Relaxed crystal structures

GaAl3P4 (P-43m), relaxed in r2SCAN+rVV10:
{"group": "P-43m", "cell": {"a": 5.463}, "sites": [["Ga", "1a", 0, 0, 0], ["Al", "3c", 0, 0.5, 0.5], ["P", "4e", 0.2501, 0.2501, 0.2501]]}

IrP3O9 (P-1), relaxed in r2SCAN+rVV10:
{"group": "P-1", "cell": {"a": 4.96, "b": 6.933, "c": 10.245, "alpha": 98.66, "beta": 92.62, "gamma": 92.63}, "sites": [["Ir", "1a", 0, 0, 0], ["Ir", "1g", 0, 0.5, 0.5], ["P", "2i", 0.2368, 0.3208, 0.2252], ["P", "2i", 0.4703, 0.0352, 0.8161], ["P", "2i", 0.498, 0.3191, 0.6357], ["O", "2i", 0.0828, 0.2959, 0.3444], ["O", "2i", 0.0932, 0.2805, 0.0916], ["O", "2i", 0.1786, 0.0708, 0.8364], ["O", "2i", 0.1996, 0.341, 0.622], ["O", "2i", 0.3333, 0.8801, 0.0722], ["O", "2i", 0.3424, 0.6694, 0.4837], ["O", "2i", 0.3742, 0.534, 0.2387], ["O", "2i", 0.4566, 0.8843, 0.3167], ["O", "2i", 0.4951, 0.1908, 0.2259]]}

CsZnPO4 (Pnma), relaxed in r2SCAN+rVV10:
{"group": "Pnma", "cell": {"a": 8.687, "b": 5.554, "c": 9.466}, "sites": [["Cs", "4c", -0.015, 0.25, 0.2087], ["Zn", "4c", 0.3102, 0.25, 0.9346], ["P", "4c", 0.1973, 0.25, 0.5936], ["O", "4c", 0.0277, 0.25, 0.5512], ["O", "4c", 0.2092, 0.25, 0.7553], ["O", "8d", 0.222, 0.5249, 1.033]]}

RbH3P2O6 (P-1), relaxed in r2SCAN+rVV10:
{"group": "P-1", "cell": {"a": 7.217, "b": 7.265, "c": 7.543, "alpha": 90.22, "beta": 64.05, "gamma": 63.02}, "sites": [["Rb", "2i", 0.0392, 0.3144, 0.2742], ["H", "2i", 0.0996, 0.8117, 0.2818], ["H", "2i", 0.3364, 0.2294, 0.8442], ["H", "2i", 0.4552, 0.699, 0.6613], ["P", "2i", 0.332, 0.0309, 0.6295], ["P", "2i", 0.467, 0.5688, 0.1471], ["O", "2i", 0.129, 0.2062, 0.6135], ["O", "2i", 0.258, 0.8076, 0.2137], ["O", "2i", 0.3096, 0.4332, 0.8861], ["O", "2i", 0.3275, 0.8201, 0.626], ["O", "2i", 0.3452, 0.0821, 0.8231], ["O", "2i", 0.3813, 0.4493, 0.2979]]}

Na3MgHP2O8 (P-1), relaxed in r2SCAN+rVV10:
{"group": "P-1", "cell": {"a": 5.126, "b": 5.172, "c": 6.776, "alpha": 90.41, "beta": 91.64, "gamma": 117.13}, "sites": [["Na", "1a", 0, 0, 0], ["Na", "2i", 0.3375, 0.7032, 0.7132], ["Mg", "1b", 0, 0, 0.5], ["H", "1c", 0, 0.5, 0], ["P", "2i", 0.3394, 0.645, 0.2562], ["O", "2i", 0.2107, 0.316, 0.2876], ["O", "2i", 0.2162, 0.7836, 0.4015], ["O", "2i", 0.2422, 0.6881, 0.0419], ["O", "2i", 0.3248, 0.2089, 0.7284]]}

K3Nd(PO4)2 (P21/m), relaxed in r2SCAN+rVV10:
{"group": "P2_1/m", "cell": {"a": 7.376, "b": 5.605, "c": 9.512, "beta": 90.64}, "sites": [["K", "2e", 0.0092, 0.25, 0.1896], ["K", "2e", 0.3023, 0.25, 0.9175], ["K", "2e", 0.8647, 0.25, 0.5949], ["Nd", "2e", 0.5077, 0.25, 0.2937], ["P", "2e", 0.3006, 0.25, 0.5752], ["P", "2e", 0.7375, 0.25, 0.9143], ["O", "2e", 0.2156, 0.25, 0.4257], ["O", "2e", 0.5086, 0.25, 0.5576], ["O", "2e", 0.6791, 0.25, 0.07], ["O", "2e", 0.9432, 0.25, 0.9004], ["O", "4f", 0.2412, 0.0249, 0.6558], ["O", "4f", 0.3424, 0.526, 0.1592]]}

Zn3(PO4)2 (C2/c), relaxed in r2SCAN+rVV10:
{"group": "C2/c", "cell": {"a": 8.15, "b": 5.804, "c": 13.322, "beta": 106.12}, "sites": [["Zn", "4e", 0, 0.2203, 0.25], ["Zn", "8f", 0.2534, 0.4287, 0.9168], ["P", "8f", 0.1519, 0.4247, 0.6312], ["O", "8f", 0.0147, 0.4639, 0.357], ["O", "8f", 0.1087, 0.1979, 0.5731], ["O", "8f", 0.2223, 0.1033, 0.2584], ["O", "8f", 0.2338, 0.4055, 0.0694]]}
